Relaxed structures: P213 CoSi(111) on Pmmn Ag3Sn(100)

2 cells of CoSi(111) on 2 of Ag3Sn(100), with [10-1] along [010]; the film is strained by −2.7% and −3.6% in the plane and +2.7% along its normal. The learned potential PET-MAD placed the film on the substrate, for up to three pairs of terminations. DFT then relaxed up to 6 Å on each side of the interface, with the rest of the substrate held and the rest of the film rigid, and the same atoms of each slab alone.

The interface (30 Ag, 40 Co, 40 Si and 10 Sn atoms), relaxed in r2SCAN+rVV10:
120
Lattice="0 6.0215 0 -10.3303 0 0 0 0 38.4" pbc="T T F"
Sn -9.432 0.003 7.284
Sn -4.267 0.003 7.284
Ag -6.883 1.488 7.541
Ag -1.718 1.488 7.541
Ag -9.427 3.01 7.526
Ag -4.262 3.01 7.526
Ag -6.883 4.535 7.542
Ag -1.718 4.535 7.542
Ag -6.019 0.001 9.889
Ag -0.854 0.001 9.889
Ag -8.62 1.463 9.882
Ag -3.455 1.463 9.882
Sn -6.057 3.013 9.901
Sn -0.892 3.013 9.901
Ag -8.623 4.561 9.882
Ag -3.458 4.561 9.882
Sn -9.462 0 12.29
Sn -4.296 0 12.29
Ag -6.906 1.506 12.29
Ag -1.74 1.506 12.29
Ag -9.436 3.011 12.29
Ag -4.271 3.011 12.29
Ag -6.906 4.516 12.29
Ag -1.74 4.516 12.29
Ag -3.47 1.5 14.647
Ag -0.917 0.032 14.685
Ag -8.595 1.471 14.698
Sn -6.101 3.017 14.665
Sn -0.925 3.013 14.687
Ag -8.642 4.507 14.678
Ag -3.414 4.562 14.669
Ag -6.06 6.01 14.703
Ag -4.336 3.047 16.928
Sn -9.528 0.028 17.023
Ag -1.928 1.634 17.073
Ag -6.78 1.658 17.104
Ag -9.459 2.871 17.072
Ag -7.083 4.622 17.081
Ag -1.654 4.625 17.093
Sn -4.353 5.834 17.133
Co -4.262 1.489 19.114
Co -9.415 4.551 19.137
Co -0.557 0.636 19.151
Co -8.343 0.875 19.151
Co -5.721 3.654 19.177
Co -3.193 3.884 19.18
Si -6.353 1.55 19.793
Si -2.138 2.042 19.765
Si -9.848 2.48 19.782
Si -1.192 4.546 19.793
Si -7.291 5.064 19.803
Si -4.687 5.468 19.881
Co -2.657 0.013 20.625
Co -7.835 3.028 20.616
Si -9.555 0.013 20.858
Si -4.389 3.003 20.863
Co -7.448 0.641 21.645
Co -0.816 1.548 21.633
Co -2.283 3.652 21.643
Co -10.074 3.88 21.631
Co -4.903 0.876 21.651
Co -5.982 4.549 21.663
Si -9.013 2.083 22.444
Si -6.438 2.467 22.448
Si -8.062 4.528 22.446
Si -1.267 5.481 22.444
Si -2.885 1.518 22.451
Si -3.844 5.092 22.457
Co -9.554 0.019 23.185
Co -4.387 3.027 23.188
Si -6.114 0.014 23.428
Si -0.946 3.023 23.42
Co -4.026 0.63 24.242
Co -1.461 0.895 24.236
Co -7.682 1.532 24.239
Co -9.193 3.641 24.24
Co -6.627 3.905 24.237
Co -2.514 4.542 24.24
Si -9.768 1.508 25.048
Si -5.57 2.095 25.048
Si -2.999 2.466 25.041
Si -4.602 4.519 25.048
Si -0.405 5.106 25.048
Si -8.165 5.476 25.041
Co -6.109 0.018 25.771
Co -0.944 3.029 25.771
Si -2.671 0.015 26.01
Si -7.836 3.026 26.01
Co -0.577 0.636 26.828
Co -8.347 0.887 26.823
Co -4.244 1.537 26.825
Co -5.742 3.646 26.828
Co -3.182 3.897 26.823
Co -9.409 4.547 26.825
Si -6.32 1.517 27.624
Si -2.129 2.095 27.626
Si -9.886 2.461 27.625
Si -1.155 4.527 27.624
Si -7.294 5.106 27.626
Si -4.721 5.471 27.625
Co -2.666 0.019 28.302
Co -7.831 3.03 28.302
Si -9.557 0.015 28.591
Si -4.391 3.025 28.591
Co -7.424 0.665 29.395
Co -4.899 0.837 29.402
Co -0.845 1.559 29.403
Co -2.259 3.676 29.395
Co -10.064 3.848 29.402
Co -6.011 4.57 29.403
Si -2.902 1.487 30.295
Si -8.98 2.086 30.297
Si -6.455 2.496 30.288
Si -8.067 4.498 30.295
Si -3.815 5.097 30.297
Si -1.29 5.507 30.288
Co -9.55 0.018 30.747
Co -4.385 3.029 30.747
Si -6.126 0.023 31.209
Si -0.961 3.034 31.209

The strained slab of P213 CoSi(111) alone (40 Co and 40 Si atoms), relaxed in r2SCAN+rVV10:
80
Lattice="0 6.0215 0 -10.3303 0 0 0 0 25.6" pbc="T T F"
Co -0.506 0.618 6.803
Co -8.4 0.839 6.804
Co -4.257 1.612 6.801
Co -5.671 3.629 6.803
Co -3.235 3.85 6.804
Co -9.422 4.622 6.801
Si -6.378 1.518 7.268
Si -2.09 2.053 7.273
Si -9.858 2.52 7.256
Si -1.213 4.528 7.268
Si -7.255 5.064 7.273
Si -4.693 5.53 7.256
Co -2.666 0.02 8.147
Co -7.831 3.031 8.147
Si -9.555 0.016 8.479
Si -4.39 3.027 8.479
Co -7.434 0.658 9.211
Co -4.901 0.857 9.204
Co -0.829 1.554 9.208
Co -2.269 3.669 9.211
Co -10.066 3.868 9.204
Co -5.994 4.565 9.208
Si -2.892 1.52 9.992
Si -9.008 2.086 9.993
Si -6.434 2.477 9.991
Si -8.057 4.53 9.992
Si -3.843 5.097 9.993
Si -1.269 5.488 9.991
Co -9.551 0.023 10.76
Co -4.386 3.034 10.76
Si -6.111 0.018 10.977
Si -0.946 3.029 10.977
Co -4.024 0.636 11.797
Co -1.46 0.898 11.792
Co -7.681 1.539 11.797
Co -9.189 3.647 11.797
Co -6.625 3.909 11.792
Co -2.515 4.549 11.797
Si -9.766 1.514 12.604
Si -5.568 2.1 12.605
Si -2.998 2.471 12.598
Si -4.601 4.524 12.604
Si -0.403 5.111 12.605
Si -8.163 5.482 12.598
Co -6.107 0.024 13.328
Co -0.942 3.035 13.328
Si -2.669 0.021 13.566
Si -7.834 3.031 13.566
Co -0.575 0.641 14.385
Co -8.345 0.892 14.38
Co -4.242 1.542 14.382
Co -5.74 3.652 14.385
Co -3.18 3.903 14.38
Co -9.407 4.553 14.382
Si -6.318 1.522 15.181
Si -2.127 2.1 15.183
Si -9.884 2.466 15.181
Si -1.153 4.533 15.181
Si -7.293 5.111 15.183
Si -4.719 5.477 15.181
Co -2.664 0.025 15.858
Co -7.829 3.035 15.858
Si -9.555 0.02 16.148
Si -4.39 3.031 16.148
Co -7.422 0.671 16.952
Co -4.897 0.843 16.959
Co -0.844 1.565 16.96
Co -2.257 3.682 16.952
Co -10.062 3.853 16.959
Co -6.009 4.576 16.96
Si -6.453 2.502 17.845
Si -1.288 5.513 17.845
Si -2.9 1.492 17.851
Si -8.978 2.092 17.853
Si -8.065 4.503 17.851
Si -3.813 5.103 17.853
Co -9.548 0.024 18.303
Co -4.383 3.034 18.303
Si -6.124 0.029 18.765
Si -0.959 3.039 18.765

The interface (30 Ag, 40 Co, 40 Si and 10 Sn atoms), relaxed in r2SCAN+rVV10:
120
Lattice="0 6.0215 0 -10.3303 0 0 0 0 38.4" pbc="T T F"
Sn -9.432 0.003 7.315
Sn -4.267 0.003 7.315
Ag -6.883 1.488 7.571
Ag -1.718 1.488 7.571
Ag -9.427 3.01 7.557
Ag -4.262 3.01 7.557
Ag -6.883 4.535 7.572
Ag -1.718 4.535 7.572
Ag -6.019 0.001 9.92
Ag -0.854 0.001 9.92
Ag -8.62 1.463 9.912
Ag -3.455 1.463 9.912
Sn -6.057 3.013 9.932
Sn -0.892 3.013 9.932
Ag -8.623 4.561 9.912
Ag -3.458 4.561 9.912
Sn -9.462 0 12.321
Sn -4.296 0 12.321
Ag -6.906 1.506 12.321
Ag -1.74 1.506 12.321
Ag -9.436 3.011 12.321
Ag -4.271 3.011 12.321
Ag -6.906 4.516 12.321
Ag -1.74 4.516 12.321
Ag -3.517 1.51 14.711
Sn -6.04 2.977 14.682
Sn -0.87 2.951 14.711
Ag -8.684 4.552 14.691
Ag -3.411 4.577 14.746
Ag -0.919 6.012 14.653
Ag -8.56 1.509 14.785
Ag -6.06 5.973 14.758
Ag -7 4.334 16.931
Ag -1.819 1.355 16.964
Sn -9.594 0.038 17.14
Ag -4.322 3.125 17.057
Ag -1.591 4.487 17.067
Ag -6.757 1.548 17.174
Ag -9.444 2.95 17.249
Sn -4.276 5.973 17.384
Si -2.408 2.885 18.816
Si -7.513 5.833 18.837
Co -2.912 0.751 19.52
Co -9.125 1.355 19.465
Co -8.076 3.738 19.532
Co -3.975 4.413 19.512
Co -5.478 0.506 19.575
Co -0.316 3.508 19.551
Si -0.889 1.37 20.206
Si -7.019 1.941 20.22
Si -4.443 2.349 20.215
Si -6.057 4.361 20.238
Si -1.844 4.96 20.221
Si -9.605 5.331 20.238
Co -2.39 2.889 21.093
Co -7.556 5.9 21.094
Si -9.287 2.857 21.257
Si -4.112 5.887 21.277
Co -2.015 0.485 22.072
Co -9.802 0.734 22.07
Co -5.696 1.396 22.08
Co -7.189 3.496 22.08
Co -4.634 3.748 22.078
Co -0.529 4.404 22.081
Si -7.777 1.373 22.891
Si -3.575 1.941 22.887
Si -0.997 2.314 22.884
Si -2.609 4.384 22.891
Si -8.745 4.949 22.89
Si -6.161 5.325 22.886
Co -9.279 2.879 23.604
Co -4.11 5.893 23.608
Si -5.84 2.879 23.848
Si -0.674 5.89 23.846
Co -8.917 0.486 24.688
Co -6.347 0.739 24.683
Co -2.247 1.393 24.684
Co -3.752 3.496 24.688
Co -1.182 3.75 24.683
Co -7.412 4.404 24.684
Si -4.327 1.361 25.484
Si -0.13 1.947 25.484
Si -7.89 2.318 25.477
Si -9.493 4.371 25.484
Si -5.295 4.958 25.484
Si -2.724 5.329 25.477
Co -5.835 2.881 26.182
Co -0.669 5.892 26.182
Si -2.396 2.878 26.447
Si -7.561 5.889 26.447
Co -2.908 0.739 27.249
Co -8.073 3.749 27.249
Co -5.467 0.487 27.254
Co -9.133 1.39 27.25
Co -0.302 3.498 27.254
Co -3.968 4.401 27.25
Si -0.881 1.364 28.067
Si -7.017 1.949 28.07
Si -4.45 2.316 28.067
Si -6.046 4.375 28.067
Si -1.852 4.96 28.07
Si -9.615 5.327 28.067
Co -2.391 2.881 28.731
Co -7.556 5.892 28.731
Si -9.282 2.878 29.022
Si -4.117 5.889 29.022
Co -2.002 0.511 29.808
Co -9.782 0.71 29.811
Co -5.721 1.396 29.811
Co -7.167 3.522 29.808
Co -4.617 3.721 29.811
Co -0.556 4.407 29.811
Si -7.76 1.394 30.69
Si -3.599 1.944 30.69
Si -0.99 2.296 30.682
Si -2.595 4.404 30.69
Si -8.764 4.955 30.69
Si -6.155 5.307 30.682
Co -9.279 2.883 31.179
Co -4.114 5.894 31.179

The strained slab of P213 CoSi(111) alone (40 Co and 40 Si atoms), relaxed in r2SCAN+rVV10:
80
Lattice="0 6.0215 0 -10.3303 0 0 0 0 25.6" pbc="T T F"
Si -2.396 2.857 6.526
Si -7.561 5.868 6.526
Co -5.445 0.416 7.424
Co -2.972 0.722 7.412
Co -9.104 1.415 7.418
Co -0.279 3.427 7.424
Co -8.138 3.733 7.412
Co -3.939 4.426 7.418
Si -0.922 1.323 7.945
Si -6.978 1.911 7.949
Si -4.453 2.34 7.939
Si -6.087 4.334 7.945
Si -1.813 4.922 7.949
Si -9.618 5.35 7.939
Co -2.395 2.862 8.877
Co -7.56 5.873 8.877
Si -9.282 2.854 9.146
Si -4.116 5.864 9.146
Co -2.004 0.483 9.877
Co -9.791 0.691 9.874
Co -5.718 1.375 9.878
Co -7.169 3.494 9.877
Co -4.626 3.701 9.874
Co -0.553 4.385 9.878
Si -7.778 1.352 10.698
Si -3.579 1.917 10.697
Si -0.996 2.294 10.695
Si -2.612 4.363 10.698
Si -8.744 4.928 10.697
Si -6.161 5.305 10.695
Co -9.278 2.861 11.433
Co -4.113 5.872 11.433
Si -5.842 2.859 11.655
Si -0.677 5.87 11.655
Co -8.919 0.467 12.498
Co -6.349 0.72 12.494
Co -2.248 1.374 12.495
Co -3.754 3.477 12.498
Co -1.184 3.731 12.494
Co -7.413 4.385 12.495
Si -4.329 1.341 13.294
Si -0.131 1.928 13.295
Si -7.891 2.299 13.288
Si -9.494 4.352 13.294
Si -5.297 4.939 13.295
Si -2.726 5.31 13.288
Co -5.837 2.862 13.992
Co -0.671 5.873 13.992
Si -2.398 2.859 14.257
Si -7.563 5.87 14.257
Co -5.469 0.468 15.065
Co -2.91 0.72 15.059
Co -9.135 1.371 15.061
Co -0.304 3.479 15.065
Co -8.075 3.73 15.059
Co -3.97 4.382 15.061
Si -0.882 1.345 15.878
Si -7.019 1.93 15.881
Si -4.452 2.297 15.878
Si -6.048 4.356 15.878
Si -1.853 4.941 15.881
Si -9.617 5.308 15.878
Co -2.393 2.862 16.542
Co -7.558 5.873 16.542
Si -9.284 2.859 16.832
Si -4.118 5.87 16.832
Co -2.003 0.492 17.619
Co -9.784 0.691 17.621
Co -5.723 1.377 17.622
Co -7.168 3.503 17.619
Co -4.619 3.702 17.621
Co -0.558 4.388 17.622
Si -7.762 1.375 18.501
Si -3.601 1.925 18.501
Si -0.991 2.277 18.493
Si -2.596 4.386 18.501
Si -8.766 4.936 18.501
Si -6.156 5.288 18.493
Co -9.28 2.864 18.99
Co -4.115 5.875 18.99
